Relaxed surfaces of ZnWN2 (P63/mmc)

Miller indices refer to the conventional cell with roughly a = 2.9 Å, c = 12.5 Å. A slab's termination, or an adsorbate's site, needn't be the most stable one. Unless it was free, the lattice is the bulk crystal's, which may come from another functional.

A (0001) slab (4 N, 2 W and 2 Zn atoms), relaxed in r2SCAN with the first 3 atoms held:
8
Lattice="2.9406 0 0 -1.4703 2.5466 0 0 0 25.1208" pbc="T T F"
Zn 0 0 11.641
N 0 0 13.48
W 0 1.698 14.696
N 0 0 7.479
W 1.47 0.849 8.534
N 0 0 9.813
N 0 0 15.868
Zn 0 0 17.833

A (10-13) slab (40 N, 20 W and 20 Zn atoms), relaxed in r2SCAN with the first 26 atoms held:
80
Lattice="5.8812 0 0 1.4703 14.4116 0 0 0 25.5367" pbc="T T F"
N 1.47 2.271 10.818
N 4.411 2.271 10.818
W 2.941 0.79 10.894
W 5.881 0.79 10.894
N 1.47 13.271 11.689
N 4.411 13.271 11.689
Zn 1.47 3.831 11.793
Zn 4.411 3.831 11.793
N 2.941 8.802 11.898
N 5.881 8.802 11.898
W 2.941 6.871 12.693
W 5.881 6.871 12.693
N 1.47 5.39 12.768
N 4.411 5.39 12.768
Zn 2.941 10.362 12.873
Zn 5.881 10.362 12.873
N 2.941 0.921 12.978
N 5.881 0.921 12.978
W 2.941 13.852 13.053
W 5.881 13.852 13.053
N 2.941 11.921 13.848
N 5.881 11.921 13.848
Zn 2.941 2.481 13.953
Zn 5.881 2.481 13.953
N 1.47 7.452 14.058
N 4.411 7.452 14.058
N 5.882 1.658 7.57
Zn 1.475 6.731 7.66
Zn 4.407 6.732 7.66
N 2.937 11.496 7.72
N 5.885 11.491 7.722
N 1.473 8.579 8.129
N 4.409 8.579 8.129
N 2.941 3.24 8.195
Zn 2.932 13.192 8.381
Zn 5.89 13.189 8.383
W 2.941 9.896 8.544
W 5.882 9.891 8.545
W 1.367 2.249 8.765
W 4.516 2.248 8.764
Zn 2.941 5.203 8.897
N 5.881 3.604 9.173
Zn 5.882 5.46 9.158
N 1.498 0.264 9.488
N 4.384 0.262 9.488
N 1.471 10.185 9.943
N 4.411 10.184 9.944
N 2.941 6.715 10.533
W 1.48 8.201 10.538
W 4.402 8.201 10.537
N 5.881 6.769 10.582
Zn 1.471 11.745 10.797
Zn 4.413 11.753 10.782
N 2.94 4.067 14.858
N 5.882 4.06 14.852
W 1.47 5.558 14.868
W 4.411 5.558 14.867
Zn 1.443 8.937 15.049
Zn 4.437 8.937 15.049
W 1.482 12.522 15.21
W 4.399 12.522 15.21
N 2.941 14.007 15.182
N 5.881 13.998 15.183
N 1.496 10.556 15.811
N 4.384 10.556 15.811
N 5.881 6.044 16.32
N 2.941 6.081 16.322
Zn 1.479 0.97 16.457
Zn 4.402 0.964 16.454
W 5.88 4.047 16.791
W 2.942 4.058 16.805
N 1.476 2.732 17.114
N 4.406 2.729 17.112
Zn 5.88 7.847 17.084
W 2.94 11.002 17.209
W 5.881 11.048 17.156
Zn 2.94 7.667 17.339
N 1.429 12.343 17.359
N 4.452 12.342 17.36
N 2.939 9.385 18.075
